Relaxed structures: amorphous La83Hf17 oxide

A learned potential made each cell by melting and quenching, and DFT then relaxed it at 0 K.

A cell of the glass, with its volume free (Hf6La32O60), relaxed in r2SCAN+rVV10:
98
Lattice="11.5884 0 0 0 11.5884 0 0 0 11.5884" pbc="T T T"
O 11.255 0.259 0.34
O 11.462 3.231 0.276
O 2.17 1.117 0.736
O 8.4 4.249 0.827
Hf 1.392 10.719 0.885
La 9.563 10.204 1.046
La 6.128 3.176 1.232
La 7.651 7.101 1.166
O 0.678 8.83 1.224
O 5.342 8.054 1.287
O 8.05 0.541 1.364
O 2.027 5.952 1.392
Hf 0.501 1.923 1.644
O 3.285 10.446 1.66
O 10.17 6.587 1.901
La 5.866 10.735 1.914
La 3.04 8.121 1.973
O 7.713 9.205 2.141
O 4.497 4.519 2.636
O 0.842 0.055 2.716
O 5.295 1.305 2.663
O 1.861 2.822 2.757
La 9.483 4.555 2.812
O 10.432 2.314 2.85
Hf 2.509 4.764 3.079
La 3.074 0.708 3.386
O 7.633 6.476 3.436
O 9.857 10.485 3.507
La 8.51 1.124 3.645
La 0.082 7.211 3.59
O 0.41 4.948 3.682
O 7.545 3.254 3.755
O 2.762 6.672 4.005
La 5.324 6.926 4.177
O 1.286 9.129 4.21
O 4.255 9.177 4.252
La 8.447 8.764 4.365
La 5.282 3.094 4.805
O 2.871 3.871 4.905
La 11.586 10.936 4.972
O 7.465 10.945 5.128
La 0.324 3.16 5.159
O 10.061 7.264 5.215
O 4.485 0.662 5.347
O 1.455 1.075 5.279
Hf 2.693 8.508 5.516
O 5.716 5.236 5.611
O 9.807 1.151 5.751
O 6.779 8.011 5.755
La 8.095 5.68 5.861
O 9.928 4.346 5.964
O 4.181 7.422 6.395
La 5.299 10.347 6.507
Hf 8.547 11.382 6.743
La 3.1 5.232 6.824
O 1.507 7.3 6.753
O 2.71 10.012 6.822
O 4.368 3.147 7.037
La 2.993 1.282 7.058
O 0.958 4.087 7.252
O 10.222 10.411 7.313
O 7.598 1.292 7.588
La 11.13 6.259 7.577
La 9.217 2.93 7.782
O 8.739 6.88 7.949
La 5.98 7.106 7.872
O 7.358 10.161 7.927
O 7.335 4.587 7.952
O 4.799 0.435 8.452
O 4.443 5.621 8.74
O 1.63 1.173 8.938
La 2.252 8.425 8.939
O 4.687 8.852 8.86
La 5.507 3.349 9.015
La 9.04 8.825 9.136
O 10.553 1.846 9.322
O 10.288 4.813 9.345
O 11.408 8.233 9.287
La 11.459 11.337 9.33
La 0.844 3.436 9.607
La 6.91 0.302 9.717
O 1.481 5.934 9.766
O 7.906 2.781 9.905
O 3.216 3.257 10.109
La 8.14 5.258 10.051
O 6.801 7.563 10.273
O 9.092 10.967 10.346
La 3.5 0.792 10.507
O 1.798 10.397 10.496
Hf 5.178 8.604 10.799
La 3.516 5.393 10.999
O 5.565 1.769 11.066
O 5.854 4.778 11.129
O 3.314 7.866 11.058
O 5.589 10.484 11.222
La 9.407 2.082 11.423
La 11.543 6.923 11.429
O 9.358 8.06 11.378

A cell of the glass, with its volume free (Hf6La32O60), relaxed in r2SCAN+rVV10:
98
Lattice="11.6291 0 0 0 11.6291 0 0 0 11.6291" pbc="T T T"
La 10.917 1.012 0.412
O 9.229 6.11 0.479
O 4.296 11.394 0.659
O 1.109 2.617 0.797
O 6.792 5.535 0.783
O 1.127 11.249 0.809
O 4.723 2.947 0.989
La 6.39 0.92 1.465
La 2.96 1.316 1.511
O 9.878 3.398 1.564
La 10.765 7.534 1.709
La 4.603 5.19 1.784
O 9.161 9.101 1.785
La 3.65 9.536 1.935
Hf 8.345 4.905 2.03
O 2.241 5.534 2.036
La 6.968 8.191 2.149
O 1.481 8.304 2.179
O 6.126 10.308 2.328
La 0.477 4.093 2.518
O 10.204 0.328 2.73
O 7.379 3.234 2.651
O 10.219 5.576 3.014
O 4.657 7.573 2.969
La 0.452 10.357 3.012
O 4.809 1.212 3.229
O 2.52 11.29 3.267
O 7.584 6.133 3.478
La 9.434 2.263 3.95
O 4.454 4.928 4.189
La 2.399 6.917 4.154
O 10.627 8.57 4.189
La 8.973 10.468 4.312
O 7.333 0.682 4.4
O 0.206 2.679 4.377
La 5.733 2.959 4.382
La 5.432 10.911 4.648
O 6.995 9.028 4.852
O 1.371 4.983 5.019
La 9.564 6.512 5.143
La 2.02 0.934 5.226
La 5.835 6.737 5.243
O 1.683 8.787 5.276
O 0.179 11.066 5.27
O 7.634 3.035 5.722
O 9.576 0.901 5.789
O 3.958 2.303 5.927
Hf 11.487 9.156 6.114
Hf 0.221 3.835 6.216
O 9.984 4.382 6.179
O 3.59 11.13 6.215
O 3.695 7.027 6.28
Hf 7.746 1.22 6.594
La 3.366 4.41 6.584
O 7.769 6.694 6.613
O 9.549 9.839 6.558
O 11.09 7.276 6.735
O 6.419 11.336 6.791
O 5.487 5.071 7.021
O 0.934 2.087 7.054
La 2.968 9.164 7.296
La 7.586 9.069 7.594
La 7.697 4.524 7.693
La 10.989 0.423 7.846
O 1.089 4.735 7.847
O 0.646 9.802 7.89
La 4.484 1.018 7.952
O 6.58 2.173 8.107
O 8.915 1.175 8.278
O 5.279 8.621 8.41
O 3.702 3.166 8.816
La 4.41 6.592 8.893
La 11.257 6.865 8.99
O 2.15 7.579 9.238
O 3.319 10.843 9.161
O 9.212 5.456 9.373
O 8.845 8.028 9.462
O 7.448 10.625 9.486
O 6.456 5.679 9.572
Hf 7.622 1.079 9.829
La 1.575 3.466 9.78
O 11.27 2.247 9.868
O 10.902 11.08 10.168
O 5.699 1.023 10.392
La 1.353 9.991 10.353
La 5.204 10.106 10.398
O 7.785 3.033 10.468
La 5.456 3.552 10.459
Hf 7.85 6.613 10.634
O 0.386 5.272 10.737
La 9.942 3.91 10.836
O 3.795 5.402 10.967
La 9.114 9.77 10.995
O 11.469 8.253 11.147
O 6.973 8.3 11.423
O 3.532 8.713 11.484
O 8.42 0.484 11.628
La 2.03 6.828 11.599

A cell of the glass, with its volume free (Hf6La32O60), relaxed in r2SCAN+rVV10:
98
Lattice="11.5952 0 0 0 11.5952 0 0 0 11.5952" pbc="T T T"
La 8.897 8.164 0.062
O 10.823 1.078 0.283
O 1.592 6.252 0.499
La 2.711 8.379 0.628
La 8.952 4.264 0.856
O 1.421 10.183 1.255
La 8.995 0.373 1.484
La 2.854 0.472 1.529
O 2.015 2.663 1.598
O 6.775 4.03 1.702
O 7.755 6.58 1.701
O 10.274 8.527 1.707
O 6.589 0.792 1.778
O 11.125 4.149 1.788
La 3.064 4.766 1.833
O 7.247 9.718 1.798
O 4.393 10.03 1.827
O 4.696 6.583 1.983
La 11.43 6.51 2.083
Hf 6.332 5.684 2.954
O 1.803 7.573 2.966
Hf 5.744 10.923 3.047
La 0.243 2.697 3.438
O 4.834 4.18 3.413
O 9.86 10.688 3.376
O 9.239 2.092 3.456
La 6.568 2.466 3.541
La 8.399 8.658 3.453
O 1.465 0.469 3.596
O 4.55 0.972 3.573
La 0.391 9.747 3.563
O 1.869 4.387 3.851
La 3.978 8.053 4.099
O 6.44 7.346 4.172
O 7.329 4.706 4.421
O 10.712 7.689 4.441
O 7.257 10.709 4.389
O 4.739 10.159 4.68
La 9.156 0.235 5.28
La 3.606 3.544 5.295
O 3.82 6.134 5.272
La 1.3 6.154 5.323
La 2.954 11.586 5.296
O 11.229 4.379 5.403
O 2.187 9.212 5.403
O 7.322 1.923 5.717
La 9.008 3.831 5.756
O 11.262 10.647 6.007
La 6.181 6.142 6.28
O 1.671 1.58 6.627
La 6.077 10.43 6.633
O 10.31 1.842 6.737
O 8.605 6.152 6.719
La 10.034 8.044 6.661
O 4.779 0.935 6.838
O 5.321 3.937 6.808
O 5.355 8.226 6.833
O 8.446 9.818 6.825
O 2.372 4.566 6.901
Hf 0.119 0.417 7.415
Hf 6.317 2.219 7.512
O 0.359 7.002 7.513
La 0.453 3.598 7.646
La 2 8.831 7.801
O 7.945 3.444 8.003
O 7.42 0.546 8.365
O 4.054 10.017 8.421
O 1.46 10.937 8.491
O 10.248 11.229 8.732
La 3.863 4.752 8.822
O 6.013 6.383 8.905
O 3.273 7.114 8.864
Hf 5.022 8.195 8.859
Hf 8.536 10.157 8.885
La 8.58 5.59 9.012
La 3.466 0.638 9.092
O 0.162 1.753 9.085
O 5.08 2.559 9.16
O 9.338 8.275 9.164
O 6.644 9.466 9.193
La 9.314 1.903 9.34
O 10.394 4.198 9.472
O 1.727 4.301 9.636
La 0.526 6.386 9.991
O 1.187 8.622 10.316
La 0.273 10.837 10.704
O 7.453 4.795 10.755
O 8.627 10.509 10.95
O 1.969 0.805 10.955
O 4.864 8.348 10.956
O 4.692 0.534 11.141
La 0.7 2.811 11.227
O 4.415 4.497 11.336
O 8.269 2.197 11.444
La 5.966 2.584 11.38
La 6.047 10.37 11.409
La 5.836 6.223 11.479
O 10.201 6.289 11.476
